Relaxed point defects in Hf3In4O12 (P-1)

Each is one defect in a periodic cell, named by the atoms that it adds and removes. Nearby atoms may have rearranged, and its site needn't be the most stable one. Unless it was free, the lattice is the bulk crystal's, which may come from another functional.

O in place of one In atom (Hf15In19O61, charge -2, atomic moments summing to 0.9 μB), loosely relaxed in r2SCAN:
95
Lattice="-7.2423 -1.2727 6.1567 -6.1316 7.2568 -6.1508 2.9411 -10.9992 -6.1347" pbc="T T T"
O -3.23 -4.741 -10.513
O -0.854 -5.71 -8.695
O -3.043 -1.762 -8.536
In -5.114 -2.186 -8.109
O -5.4 1.889 -8.052
O -4.745 -4.248 -7.897
O 0.161 -8.167 -7.125
O -7.016 -2.041 -7.115
Hf -1.381 -6.514 -6.966
O -3.447 -6.736 -6.75
O -4.407 -0.683 -6.699
O -8.416 -4.321 -6.443
O -2.263 -4.506 -6.183
Hf -10.398 -5.012 -6.081
Hf -4.246 -4.963 -6.094
Hf -5.178 1.151 -6.129
O 0.055 -5.467 -5.851
O -7.161 0.629 -5.894
O -6.173 -5.815 -5.763
O 2.202 -9.179 -5.488
O -5.973 2.943 -5.485
O -5.143 -3.234 -5.392
Hf -0.902 -3.216 -5.364
Hf 0.104 -9.293 -5.33
Hf -7.217 -3.069 -5.315
Hf -8.013 2.853 -5.289
O -1.367 -7.722 -5.113
O -2.4 -1.722 -5.111
O -8.589 -1.511 -5.141
In -3.266 -7.788 -4.192
In -4.294 -1.68 -4.161
O -4.969 0.385 -4.198
O -4.015 -5.766 -4.134
In -10.425 -1.761 -4.072
In -5.183 4.434 -4.063
O -8.666 -4.001 -3.896
O -0.281 -10.461 -3.653
O -5.382 -8.195 -3.66
In -0.145 -6.193 -3.71
In -7.372 -0.114 -3.683
O -8.494 1.684 -3.699
O 0.79 -8.053 -3.632
In -6.365 -6.388 -3.624
O -7.346 -4.423 -3.64
O -1.194 -4.284 -3.585
O -6.453 -1.974 -3.575
O -7.37 4.013 -3.571
In -8.226 5.93 -3.65
O -3.043 -9.155 -2.489
O -1.949 -6.712 -2.525
In -3.028 -4.842 -2.486
O -4.062 -3.051 -2.471
O -9.158 -0.701 -2.458
O -2.995 -0.652 -2.528
In -10.257 1.123 -2.456
O -11.216 2.948 -2.522
O -10.123 5.347 -2.49
In -2.086 -11.007 -2.449
In -4.022 1.249 -2.421
O -5.058 3.023 -2.409
In 0.057 -3.278 -1.994
In -5.207 -9.48 -1.936
O -5.62 -5.384 -1.882
In -6.17 -3.324 -1.864
O -6.552 0.648 -1.882
In -7.135 2.711 -1.894
O -1.815 -3.241 -0.993
O -9.058 2.613 -1.044
Hf -2.372 -7.792 -0.875
O -7.989 -3.207 -0.854
O -4.417 -7.858 -0.758
Hf -9.557 -1.857 -0.785
Hf -3.27 -1.749 -0.822
Hf -10.448 4.182 -0.822
O -12.487 4.273 -0.723
O -5.316 -1.805 -0.611
O -3.285 -5.476 -0.329
O -10.447 0.385 -0.262
O -4.311 0.672 -0.274
Hf -5.231 -6.144 0.001
Hf -6.204 -0.06 0.019
O -2.02 -0.42 0.121
O -8.196 -0.626 0.367
O -7.016 1.729 0.601
O -6.025 -4.377 0.66
Hf -9.085 1.543 0.839
O -3.316 -2.808 1.042
O -10.603 2.999 0.973
O -4.987 -6.975 1.891
O -5.901 -0.817 1.911
In -5.242 -2.874 1.988
O -7.385 -3.175 2.473
In -8.388 -1.376 2.495
O -9.498 0.48 2.537
O -7.487 -0.516 4.238

O in place of one In atom (Hf15In19O61, charge -4, atomic moments summing to 0.9 μB), loosely relaxed in r2SCAN:
95
Lattice="-7.2423 -1.2727 6.1567 -6.1316 7.2568 -6.1508 2.9411 -10.9992 -6.1347" pbc="T T T"
O -3.116 -4.638 -10.506
O -0.772 -5.764 -8.721
O -3.022 -1.76 -8.722
In -5.051 -2.184 -8.171
O -5.476 1.852 -8.131
O -4.715 -4.263 -7.975
O 0.117 -8.357 -7.245
O -6.991 -2.182 -7.227
Hf -1.288 -6.653 -7.046
O -3.405 -6.691 -6.829
O -4.394 -0.643 -6.753
O -8.46 -4.4 -6.436
O -2.885 -3.051 -6.353
Hf -4.03 -4.82 -6.171
O -1.826 -4.84 -6.154
Hf -5.183 1.164 -6.19
Hf -6.128 7.244 -6.149
O 0.334 -6.003 -5.888
O -6.146 -5.578 -5.883
O -7.176 0.545 -5.924
O 2.144 -9.191 -5.558
O -6.004 2.961 -5.554
Hf 0.067 -9.336 -5.352
O -5.098 -3.209 -5.364
Hf -7.094 -3.307 -5.29
Hf -1.055 -3.065 -5.286
Hf -8.045 2.907 -5.323
O -1.418 -7.847 -5.159
O -8.533 -1.728 -5.158
O -2.314 -1.327 -4.969
O -4.924 0.454 -4.27
In -3.301 -7.761 -4.249
O -3.957 -5.709 -4.249
In -10.441 -1.752 -4.18
In -4.278 -1.607 -4.19
In -5.161 4.487 -4.119
In -0.241 -6.22 -3.766
O -0.308 -10.473 -3.693
O -5.385 -8.093 -3.697
O 0.762 -8.05 -3.677
In -6.385 -6.244 -3.705
In -7.399 -0.132 -3.727
O -8.419 1.731 -3.676
In -8.239 5.96 -3.714
O -7.307 -4.353 -3.647
O -1.271 -4.292 -3.593
O -6.376 -1.903 -3.63
O -7.351 4.089 -3.649
O -3.061 -9.186 -2.573
O -10.166 5.373 -2.564
In -2.115 -11.02 -2.502
O -2.016 -6.749 -2.523
In -3.134 -4.892 -2.451
O -4.041 -3.02 -2.513
O -3.014 -0.598 -2.487
In -4.045 1.245 -2.459
O -11.22 2.956 -2.533
O -5.069 3.025 -2.515
O -9.132 -0.694 -2.44
In -10.215 1.152 -2.445
In -5.219 -9.436 -1.986
In -6.203 -3.387 -2.032
In 0.039 -3.307 -1.99
O -6.488 0.679 -1.952
In -7.128 2.761 -1.956
O -5.465 -5.419 -1.889
O -9.02 2.759 -1.059
O -1.835 -3.181 -0.984
Hf -2.276 -7.966 -0.899
Hf -9.551 -2.043 -0.934
O -7.884 -3.168 -0.813
Hf -3.352 -1.726 -0.84
O -12.515 4.263 -0.759
Hf -10.448 4.305 -0.839
O -4.31 -7.923 -0.738
O -5.394 -1.882 -0.632
O -3.315 -5.38 -0.279
O -4.324 0.538 -0.272
O -10.579 0.678 -0.304
Hf -6.285 -0.097 -0.062
Hf -5.221 -6.203 0.017
O -8.286 -0.503 0.21
O -2.026 -0.49 0.178
O -7.016 1.73 0.562
O -6.19 -4.565 0.74
Hf -9.088 1.609 0.784
O -3.387 -2.812 1.037
O -10.564 3.171 0.955
O -4.796 -6.942 1.886
In -5.314 -2.931 1.938
O -6.014 -0.857 1.863
In -8.372 -1.288 2.436
O -7.422 -3.167 2.515
O -9.489 0.551 2.471
O -7.507 -0.486 4.204

Hf in place of one O atom (Hf16In20O59, charge +2), loosely relaxed in r2SCAN:
95
Lattice="-7.2423 -1.2727 6.1567 -6.1316 7.2568 -6.1508 2.9411 -10.9992 -6.1347" pbc="T T T"
O -2.805 -4.448 -10.352
In -1.998 -3.604 -8.587
O -3.031 -1.763 -8.637
O -4.388 -4.245 -8.136
O -5.55 1.87 -8.113
In -5.081 -2.211 -8.046
O -7.028 -2.349 -7.287
O 0.026 -8.267 -7.172
Hf -1.331 -6.595 -7.031
O -3.382 -6.711 -6.795
O -4.353 -0.593 -6.776
O -8.472 -4.51 -6.462
O -2.191 -4.379 -6.35
Hf -4.209 -4.936 -6.223
Hf -5.34 1.091 -6.179
O -7.332 0.439 -6.045
O -6.199 -5.452 -5.897
O 0.187 -5.79 -5.709
O -4.979 -3.117 -5.685
O -6.088 2.936 -5.657
O 1.857 -9.381 -5.419
Hf -7.07 -3.291 -5.389
Hf -0.961 -3.084 -5.28
O -8.585 -1.825 -5.343
Hf -8.149 2.964 -5.277
Hf -0.151 -9.254 -5.2
O -2.318 -1.514 -5.185
O -1.536 -7.73 -5.149
In -5.283 4.497 -4.42
O -4.094 -5.658 -4.287
In -4.201 -1.641 -4.326
Hf -8.842 0.026 -4.344
In -3.416 -7.699 -4.213
In -10.864 -1.767 -4.203
O -4.937 0.442 -4.213
O -6.306 -1.992 -3.863
In -8.341 5.99 -3.753
In -6.37 -6.203 -3.711
O -1.342 -4.304 -3.692
O -7.684 1.555 -3.659
O -7.45 4.148 -3.742
O -0.298 -10.483 -3.587
O -5.457 -8.04 -3.621
In -0.442 -6.226 -3.649
O -7.403 -4.34 -3.642
O 0.479 -8.079 -3.484
In -6.495 -0.243 -2.832
O -3.084 -9.259 -2.673
O -4.941 3.367 -2.679
In -3.166 -4.752 -2.608
O -4.104 -2.903 -2.553
In -3.93 1.488 -2.561
O -2.239 -6.678 -2.508
O -8.512 -0.844 -2.503
O -3.012 -0.499 -2.49
O -10.083 5.322 -2.546
In -2.116 -11.097 -2.44
In -10.57 1.143 -2.412
O -7.927 -6.585 -2.251
O -11.394 3.062 -2.341
In -6.238 -3.318 -2.068
In -5.263 -9.445 -2.002
In -7.122 2.886 -2.006
O -5.307 -5.288 -1.863
In -0.109 -3.292 -1.855
O -5.901 1.19 -1.519
Hf -2.323 -8.143 -1.081
O -2.07 -3.563 -1.059
O -5.647 -1.517 -1.052
O -8.087 -3.363 -1.023
O -9.006 2.849 -1.015
Hf -9.489 -1.726 -0.896
Hf -3.446 -1.65 -0.859
O -4.361 -7.864 -0.812
Hf -10.523 4.34 -0.806
O -12.597 4.151 -0.489
O -10.548 0.488 -0.242
Hf -5.347 -6.191 -0.109
Hf -0.049 -0.017 0.017
O -4.106 0.203 0.087
O -1.786 -1.059 0.183
Hf -6.188 0.003 0.246
O -8.156 -0.615 0.263
O -3.544 -5.691 0.66
O -6.175 -4.469 0.684
O -7.107 1.724 0.71
Hf -9.146 1.691 0.757
O -3.599 -2.871 0.903
O -10.53 3.239 1.03
O -6.013 -0.977 1.981
In -5.329 -3.016 2.076
In -8.397 -1.33 2.502
O -9.397 0.567 2.468
O -7.512 -3.206 2.591
O -7.529 -0.471 4.29

Hf in place of one O atom (Hf16In20O59, charge +4), loosely relaxed in r2SCAN:
95
Lattice="-7.2423 -1.2727 6.1567 -6.1316 7.2568 -6.1508 2.9411 -10.9992 -6.1347" pbc="T T T"
O -2.732 -4.458 -10.396
In -2.006 -3.605 -8.592
O -2.992 -1.717 -8.649
O -4.374 -4.18 -8.151
In -5.101 -2.156 -8.066
O -5.63 1.788 -8.108
O 0.022 -8.267 -7.159
O -7.021 -2.243 -7.197
Hf -1.314 -6.579 -7.027
O -3.357 -6.704 -6.763
O -4.365 -0.617 -6.737
O -8.538 -4.306 -6.441
O -2.205 -4.348 -6.365
Hf -4.219 -4.925 -6.236
O -7.339 0.401 -6.06
Hf -5.364 1.075 -6.123
O -6.249 -5.457 -5.951
O 0.196 -5.759 -5.719
O -6.079 2.971 -5.698
O -4.99 -3.145 -5.621
O 1.902 -9.41 -5.436
Hf -7.063 -3.329 -5.372
Hf -0.973 -3.074 -5.279
Hf -8.159 3.106 -5.277
Hf -0.112 -9.243 -5.213
O -8.696 -1.769 -5.21
O -1.511 -7.733 -5.098
O -2.317 -1.489 -5.148
Hf -8.694 0.151 -4.457
In -5.234 4.491 -4.412
O -4.122 -5.657 -4.305
In -10.684 -1.904 -4.254
In -4.238 -1.627 -4.311
In -3.439 -7.688 -4.237
O -4.994 0.448 -4.193
O -6.383 -1.949 -3.848
In -0.501 -6.261 -3.687
In -6.383 -6.231 -3.733
O -1.348 -4.32 -3.704
O -7.677 1.635 -3.692
O -7.418 4.214 -3.721
In -8.364 6.04 -3.746
O -5.457 -8.057 -3.595
O 0.659 -7.997 -3.57
O -7.383 -4.348 -3.623
O -0.332 -10.413 -3.533
In -6.531 -0.276 -2.715
O -4.931 3.364 -2.671
O -3.128 -9.264 -2.639
In -3.179 -4.733 -2.638
O -4.142 -2.898 -2.55
In -3.943 1.478 -2.557
O -2.291 -6.693 -2.494
O -8.658 -0.614 -2.514
O -3.037 -0.501 -2.494
In -10.807 0.806 -2.533
O -11.265 2.816 -2.455
O -10.11 5.299 -2.546
In -2.149 -11.113 -2.406
O -7.942 -6.592 -2.269
In -5.293 -9.454 -1.997
In -6.237 -3.337 -2.047
In -7.059 2.913 -2.015
O -5.293 -5.319 -1.877
In -0.079 -3.325 -1.855
O -5.894 1.195 -1.494
Hf -2.386 -8.156 -1.111
O -2.08 -3.532 -1.084
O -8.099 -3.317 -1.022
O -5.652 -1.519 -1.02
O -8.921 2.782 -1.025
Hf -3.44 -1.644 -0.866
Hf -10.403 4.174 -0.875
Hf -9.5 -1.714 -0.85
O -12.479 4.171 -0.651
O -4.395 -7.912 -0.578
O -10.541 0.419 -0.383
Hf -5.355 -6.131 -0.104
Hf -0.008 -0.067 -0.022
O -4.072 0.204 0.109
O -1.756 -1.104 0.202
O -8.155 -0.564 0.239
Hf -6.147 0.002 0.295
O -6.187 -4.421 0.642
O -3.54 -5.597 0.711
Hf -9.107 1.591 0.723
O -7.079 1.704 0.751
O -3.614 -2.811 0.923
O -10.505 3.152 0.989
O -6.03 -0.993 2.014
In -5.333 -3.04 2.101
O -9.432 0.536 2.441
In -8.403 -1.357 2.53
O -7.486 -3.238 2.617
O -7.573 -0.476 4.285

Hf in place of one O atom (Hf16In20O59, charge +6), loosely relaxed in r2SCAN:
95
Lattice="-7.2423 -1.2727 6.1567 -6.1316 7.2568 -6.1508 2.9411 -10.9992 -6.1347" pbc="T T T"
O -3.107 -4.607 -10.43
In -2.057 -3.655 -8.961
O -3.324 -1.855 -8.656
O -1.115 -5.567 -8.603
In -5.601 -1.583 -8.446
O -5.283 1.948 -8.017
O -3.905 -4.325 -7.678
O 0.224 -8.239 -7.211
O -7.013 -2.114 -7.086
Hf -1.301 -6.873 -6.983
O -3.36 -6.873 -6.746
Hf -3.545 -2.585 -6.74
O -4.413 -0.677 -6.744
O -8.441 -4.394 -6.302
Hf -5.251 1.206 -6.066
Hf -4.433 -5.385 -6.01
O -0.234 -5.319 -5.889
O -7.119 0.531 -5.851
O -6.304 -5.686 -5.634
O 2.194 -9.252 -5.482
O -6.028 2.944 -5.488
Hf 0.134 -9.433 -5.441
O -4.941 -3.33 -5.447
O -1.417 -8.011 -5.254
Hf -7.101 -3.209 -5.278
Hf -8.089 2.893 -5.292
Hf -0.741 -3.164 -5.201
O -2.516 -1.761 -5.176
O -8.53 -1.68 -5.098
O -3.565 -5.711 -4.303
In -10.48 -1.635 -4.304
O -4.888 0.411 -4.203
In -3.166 -7.858 -4.147
In -5.254 4.371 -4.101
O 0.775 -7.811 -3.999
In -4.248 -1.607 -3.91
In -0.123 -6.006 -3.714
In -7.354 -0.156 -3.695
O -8.465 1.704 -3.676
In -8.232 5.974 -3.67
O -0.164 -10.383 -3.587
O -5.335 -7.992 -3.636
O -1.216 -4.226 -3.566
O -6.341 -1.992 -3.628
O -7.356 4.095 -3.582
In -6.59 -6.345 -3.538
O -7.441 -4.301 -3.545
O -9.286 -0.675 -2.59
In -10.289 1.298 -2.586
O -1.815 -6.778 -2.477
O -2.823 -0.66 -2.524
In -3.875 1.237 -2.519
O -5.01 2.952 -2.476
O -11.231 3.128 -2.55
In -2.088 -10.99 -2.385
O -3.023 -9.12 -2.418
In -2.998 -4.887 -2.419
O -4.015 -3.086 -2.427
O -9.919 5.514 -2.328
In -5.134 -9.436 -1.997
O -5.464 -5.456 -1.997
In -7.171 2.665 -1.982
In -6.107 -3.41 -1.935
In 0.036 -3.255 -1.927
O -6.676 0.614 -1.853
O -1.851 -3.298 -0.983
O -9.083 2.752 -0.997
O -8.71 -4.12 -0.915
Hf -2.407 -7.794 -0.786
Hf -3.31 -1.748 -0.819
Hf -9.574 -1.271 -0.764
Hf -10.539 4.278 -0.832
O -5.388 -1.861 -0.67
O -4.469 -7.964 -0.559
O -12.556 4.215 -0.65
O -4.204 0.472 -0.427
O -3.292 -5.606 -0.293
O -10.359 0.433 -0.162
Hf -5.28 -6.156 -0.076
Hf -6.144 -0.051 -0.015
O -7.984 -1.051 0.3
O -1.992 -0.521 0.255
O -6.049 -4.273 0.447
O -7.074 1.631 0.702
Hf -9.085 1.811 0.914
O -3.341 -2.805 1.046
O -10.614 3.188 1.088
O -5.091 -6.793 1.848
In -5.235 -2.815 1.92
O -5.805 -0.782 1.93
O -7.354 -3.157 2.446
In -8.25 -1.306 2.498
O -9.346 0.525 2.475
O -7.392 -0.474 4.229
Hf -7.237 -1.265 6.103

Hf in place of one O atom (Hf16In20O59, charge -2), loosely relaxed in r2SCAN:
95
Lattice="-7.2423 -1.2727 6.1567 -6.1316 7.2568 -6.1508 2.9411 -10.9992 -6.1347" pbc="T T T"
O -2.796 -4.416 -10.36
In -2.01 -3.643 -8.565
O -3.039 -1.833 -8.649
O -0.863 -5.478 -8.535
O -4.393 -4.278 -8.107
O -5.614 1.952 -8.104
In -5.051 -2.245 -8.045
O -6.937 -2.535 -7.263
O -0.326 -8.517 -7.086
Hf -1.334 -6.741 -7.036
O -4.393 -0.527 -6.905
O -3.358 -6.731 -6.795
O -8.462 -4.56 -6.368
O -2.19 -4.305 -6.381
Hf -4.171 -4.954 -6.172
Hf -5.257 1.183 -6.182
O -7.211 0.524 -6.102
O -6.157 -5.462 -5.862
O 0.149 -5.793 -5.79
O -4.893 -3.1 -5.682
O -6.044 2.937 -5.5
O 1.755 -9.509 -5.362
Hf -7.009 -3.349 -5.322
Hf -0.987 -3.033 -5.301
O -8.35 -1.848 -5.311
Hf -8.107 3.138 -5.202
Hf -0.219 -9.279 -5.146
O -1.516 -7.653 -5.069
O -2.328 -1.489 -5.142
Hf -8.996 0.15 -4.623
O -4.792 0.348 -4.333
In -5.23 4.534 -4.292
In -3.387 -7.709 -4.202
O -3.981 -5.608 -4.246
In -10.815 -1.868 -4.247
In -4.134 -1.743 -4.18
O -5.417 -8.008 -3.9
In -6.416 -6.267 -3.696
In -0.387 -6.177 -3.708
O -1.336 -4.25 -3.708
O -6.169 -2.242 -3.698
In -8.396 6.007 -3.705
O -0.397 -10.506 -3.569
O -7.434 -4.435 -3.588
O -8.291 1.902 -3.62
O -7.334 4.271 -3.627
O 0.476 -8.075 -3.447
In -6.741 -0.225 -3.354
In -10.761 1.09 -2.671
O -5.018 3.206 -2.673
O -3.001 -9.162 -2.624
In -3.973 1.354 -2.606
O -2.123 -6.673 -2.534
O -9.158 -0.629 -2.51
O -2.97 -0.563 -2.463
O -10.15 5.368 -2.494
In -2.246 -11.101 -2.389
In -3.095 -4.83 -2.448
O -4.037 -3.004 -2.436
O -11.34 3.087 -2.374
In -7.127 2.797 -2.006
O -5.372 -5.432 -1.871
In -6.198 -3.419 -1.943
In -0.097 -3.218 -1.908
In -5.332 -9.209 -1.822
O -6.005 0.909 -1.733
Hf -2.029 -8.146 -1.093
O -1.993 -3.455 -1.049
O -8.111 -3.287 -1.034
O -8.963 2.92 -0.971
Hf -9.568 -1.675 -0.941
Hf -3.417 -1.694 -0.816
Hf -10.518 4.327 -0.785
O -5.536 -1.822 -0.739
O -12.597 4.136 -0.513
O -3.758 -7.526 -0.435
O -10.554 0.59 -0.395
Hf -5.299 -6.224 -0.049
Hf -0.052 -0.043 0.017
Hf -6.187 -0.088 0.102
O -4.135 0.157 0.085
O -1.758 -1.104 0.221
O -8.204 -0.554 0.204
O -3.514 -5.29 0.38
O -6.198 -4.45 0.622
O -6.987 1.7 0.603
Hf -9.069 1.653 0.7
O -10.561 3.198 1.012
O -3.523 -2.701 1.067
In -5.341 -2.968 2.032
O -6.071 -0.922 1.954
O -9.46 0.564 2.404
In -8.363 -1.248 2.507
O -7.484 -3.151 2.555
O -7.447 -0.496 4.295

Hf in place of one O atom (Hf16In20O59, charge -4), loosely relaxed in r2SCAN:
95
Lattice="-7.2423 -1.2727 6.1567 -6.1316 7.2568 -6.1508 2.9411 -10.9992 -6.1347" pbc="T T T"
O -2.891 -4.386 -10.343
O -1.008 -5.553 -8.775
In -1.998 -3.634 -8.583
O -3.038 -1.836 -8.646
O -4.583 -4.298 -8.109
O -5.606 2.019 -7.969
In -5.031 -2.243 -7.919
O -6.998 -2.562 -7.275
O -0.261 -8.569 -7.115
Hf -1.248 -6.768 -7.126
O -3.264 -6.63 -6.858
O -4.326 -0.506 -6.877
O -2.505 -3.931 -6.456
O -0.25 -5.117 -6.353
O -8.495 -4.574 -6.335
Hf -4.222 -4.951 -6.202
O -7.163 0.497 -6.126
Hf -5.219 1.199 -6.142
O -6.203 -5.466 -5.813
O -4.995 -3.075 -5.688
O 1.755 -9.492 -5.361
Hf -0.937 -3.191 -5.363
O -6.05 2.897 -5.393
Hf -7.06 -3.352 -5.291
O -8.373 -1.847 -5.292
O -1.443 -7.61 -5.163
Hf -8.119 3.118 -5.164
Hf -0.217 -9.28 -5.126
O -2.262 -1.477 -5.121
Hf -8.97 0.137 -4.625
O -3.995 -5.62 -4.274
O -4.746 0.289 -4.3
In -5.233 4.546 -4.277
In -3.311 -7.678 -4.225
In -10.914 -1.82 -4.195
In -4.082 -1.806 -4.19
O -5.373 -8.013 -3.896
In -0.123 -6.087 -3.806
O -0.596 -10.583 -3.686
O -1.455 -4.188 -3.705
In -8.457 6.01 -3.722
In -6.369 -6.271 -3.638
O -7.427 -4.453 -3.555
O -6.15 -2.288 -3.638
O -8.24 1.87 -3.59
O -7.353 4.283 -3.603
In -6.717 -0.281 -3.371
O 0.432 -8.246 -3.335
O -5.012 3.128 -2.681
O -3.073 -9.145 -2.621
O -2.017 -6.685 -2.611
In -10.744 1.073 -2.63
In -3.949 1.284 -2.577
O -9.034 -0.705 -2.503
O -2.913 -0.614 -2.462
O -10.206 5.361 -2.467
In -2.292 -11.094 -2.378
In -3.092 -4.899 -2.426
O -4.008 -3.043 -2.425
O -11.316 3.071 -2.33
In -7.09 2.797 -1.995
In -6.133 -3.499 -1.876
In -0.118 -3.216 -1.928
In -5.322 -9.144 -1.816
O -5.304 -5.5 -1.809
O -6.044 0.867 -1.755
Hf -2.018 -8.111 -1.136
O -1.987 -3.485 -1.004
O -8.05 -3.275 -1.026
Hf -9.49 -1.725 -0.931
O -8.901 2.959 -0.938
Hf -3.412 -1.721 -0.822
Hf -10.531 4.312 -0.75
O -5.515 -1.823 -0.741
O -3.726 -7.497 -0.456
O -12.623 4.121 -0.487
O -10.517 0.611 -0.369
Hf -0.077 -0.036 0.031
O -4.118 0.173 -0.022
Hf -6.157 -0.088 0.098
Hf -5.395 -6.321 0.154
O -1.775 -1.094 0.217
O -8.183 -0.5 0.194
O -3.527 -5.325 0.466
O -6.098 -4.412 0.641
O -6.912 1.738 0.586
Hf -9.031 1.646 0.708
O -10.56 3.135 0.987
O -3.52 -2.695 1.085
O -6.101 -0.928 1.948
In -5.332 -2.977 2.068
O -9.42 0.562 2.427
O -7.439 -3.185 2.545
In -8.354 -1.29 2.482
O -7.461 -0.465 4.301

Hf in place of one O atom (Hf16In20O59, charge +3, atomic moments summing to 0.8 μB), loosely relaxed in r2SCAN:
95
Lattice="-7.2423 -1.2727 6.1567 -6.1316 7.2568 -6.1508 2.9411 -10.9992 -6.1347" pbc="T T T"
O -2.782 -4.458 -10.366
In -1.996 -3.615 -8.586
O -3.014 -1.755 -8.636
O -4.371 -4.226 -8.136
O -5.56 1.839 -8.112
In -5.089 -2.2 -8.042
O -7.034 -2.326 -7.261
O 0.026 -8.272 -7.17
Hf -1.32 -6.594 -7.026
O -3.374 -6.715 -6.776
O -4.356 -0.606 -6.757
O -8.469 -4.494 -6.467
O -2.186 -4.377 -6.345
Hf -4.205 -4.935 -6.221
Hf -5.36 1.075 -6.157
O -7.341 0.403 -6.047
O -6.2 -5.468 -5.912
O 0.21 -5.801 -5.703
O -4.991 -3.128 -5.663
O -6.096 2.934 -5.668
O 1.896 -9.371 -5.419
Hf -7.071 -3.315 -5.386
Hf -0.967 -3.075 -5.276
O -8.637 -1.828 -5.309
Hf -8.166 3.014 -5.278
Hf -0.123 -9.25 -5.206
O -2.324 -1.51 -5.169
O -1.517 -7.735 -5.127
Hf -8.781 0.053 -4.407
In -5.272 4.487 -4.43
O -4.093 -5.654 -4.288
In -4.223 -1.632 -4.322
In -3.42 -7.692 -4.231
In -10.785 -1.822 -4.185
O -4.966 0.446 -4.205
O -6.348 -1.97 -3.862
In -6.371 -6.211 -3.718
In -0.455 -6.24 -3.66
O -1.331 -4.307 -3.688
O -7.711 1.574 -3.668
O -7.444 4.165 -3.737
In -8.337 6.01 -3.747
O -0.296 -10.457 -3.568
O -5.453 -8.044 -3.616
O -7.398 -4.344 -3.637
O 0.555 -8.051 -3.505
In -6.514 -0.249 -2.786
O -3.098 -9.26 -2.677
O -4.938 3.378 -2.676
In -3.166 -4.737 -2.618
O -4.119 -2.891 -2.556
In -3.939 1.492 -2.564
O -10.089 5.312 -2.556
O -2.25 -6.68 -2.502
O -8.579 -0.753 -2.503
O -3.021 -0.49 -2.491
In -2.12 -11.1 -2.435
In -10.65 1.034 -2.415
O -11.357 2.98 -2.39
O -7.91 -6.58 -2.235
In -6.238 -3.317 -2.066
In -5.275 -9.442 -2
In -7.111 2.898 -2.006
O -5.297 -5.286 -1.874
In -0.104 -3.304 -1.867
O -5.9 1.201 -1.515
Hf -2.349 -8.153 -1.109
O -2.073 -3.548 -1.067
O -8.091 -3.346 -1.022
O -5.652 -1.508 -1.044
O -9.007 2.806 -1.045
Hf -9.489 -1.729 -0.87
Hf -3.447 -1.635 -0.862
Hf -10.495 4.302 -0.831
O -4.372 -7.878 -0.733
O -12.57 4.148 -0.544
O -10.548 0.462 -0.291
Hf -5.354 -6.162 -0.118
Hf -0.034 -0.031 0.004
O -4.099 0.212 0.098
O -1.781 -1.052 0.192
O -8.155 -0.603 0.26
Hf -6.178 0.012 0.261
O -3.55 -5.665 0.684
O -6.182 -4.454 0.67
Hf -9.138 1.669 0.747
O -7.107 1.729 0.708
O -3.608 -2.849 0.899
O -10.522 3.219 1.016
O -6.019 -0.972 1.992
In -5.333 -3.014 2.076
In -8.399 -1.329 2.515
O -9.413 0.562 2.455
O -7.504 -3.205 2.596
O -7.539 -0.462 4.293

Hf in place of one O atom (Hf16In20O59, charge +5, atomic moments summing to 0.7 μB), loosely relaxed in r2SCAN:
95
Lattice="-7.2423 -1.2727 6.1567 -6.1316 7.2568 -6.1508 2.9411 -10.9992 -6.1347" pbc="T T T"
O -2.772 -4.484 -10.371
In -1.986 -3.659 -8.577
O -2.982 -1.793 -8.626
O -4.381 -4.206 -8.125
In -5.093 -2.187 -8.068
O -5.367 1.812 -8.146
O 0.045 -8.272 -7.19
O -7.011 -2.346 -7.231
Hf -1.305 -6.606 -7.018
O -3.363 -6.709 -6.766
O -4.372 -0.625 -6.742
O -8.446 -4.547 -6.464
O -2.181 -4.356 -6.337
Hf -4.193 -4.917 -6.209
Hf -6.157 7.147 -6.159
O -7.392 0.425 -6.096
Hf -5.346 1.088 -6.137
O -6.174 -5.497 -5.924
O 0.232 -5.798 -5.717
O -6.13 2.929 -5.674
O -5.005 -3.144 -5.564
O 1.918 -9.405 -5.519
Hf -7.069 -3.366 -5.368
Hf -0.983 -3.058 -5.265
O -8.667 -1.883 -5.288
Hf -8.204 3.093 -5.27
Hf -0.106 -9.261 -5.238
O -1.471 -7.749 -5.118
O -2.331 -1.473 -5.127
Hf -8.835 0.112 -4.654
In -5.247 4.46 -4.439
O -4.074 -5.671 -4.29
In -4.272 -1.604 -4.276
In -3.391 -7.681 -4.243
In -10.629 -2.015 -4.238
O -5.041 0.439 -4.194
O -6.467 -1.935 -3.809
In -0.355 -6.252 -3.664
In -6.352 -6.223 -3.705
O -1.266 -4.332 -3.676
O -7.822 1.542 -3.685
O -7.446 4.175 -3.72
In -8.347 6.031 -3.738
O -0.329 -10.427 -3.572
O 0.71 -8.038 -3.57
O -7.389 -4.362 -3.616
O -5.433 -8.061 -3.534
In -6.684 -0.213 -2.79
O -3.15 -9.283 -2.657
O -4.93 3.363 -2.679
In -3.135 -4.735 -2.649
O -4.127 -2.895 -2.561
O -9.114 -0.502 -2.632
In -3.967 1.464 -2.573
O -10.106 5.31 -2.575
O -2.179 -6.709 -2.55
O -3.033 -0.488 -2.503
O -11.297 2.936 -2.477
In -2.167 -11.133 -2.45
O -7.886 -6.591 -2.212
In -10.403 1.167 -2.107
In -5.258 -9.489 -1.953
In -6.234 -3.32 -2.041
In -7.1 2.926 -2.006
O -5.264 -5.29 -1.912
In -0.067 -3.381 -1.888
O -5.964 1.2 -1.553
Hf -2.299 -8.184 -1.195
O -2.078 -3.573 -1.078
O -5.662 -1.489 -1.074
O -9.035 2.69 -1.088
O -8.116 -3.299 -1.02
Hf -3.47 -1.632 -0.883
Hf -9.526 -1.783 -0.831
Hf -10.487 4.325 -0.834
O -12.534 4.092 -0.588
O -4.195 -7.751 -0.524
Hf -5.393 -6.097 -0.143
O -10.604 0.501 -0.101
O -8.168 -0.509 0.037
O -4.105 0.237 0.049
O -1.783 -1.084 0.194
Hf -6.188 0.025 0.232
O -6.22 -4.38 0.578
O -7.087 1.752 0.735
O -3.698 -5.517 0.865
O -3.625 -2.788 0.892
Hf -9.103 1.676 0.858
O -10.475 3.25 1.029
In -5.35 -3.01 2.042
O -6.085 -0.981 1.956
O -9.372 0.508 2.481
O -7.489 -3.239 2.616
In -8.393 -1.376 2.573
O -7.48 -0.5 4.295
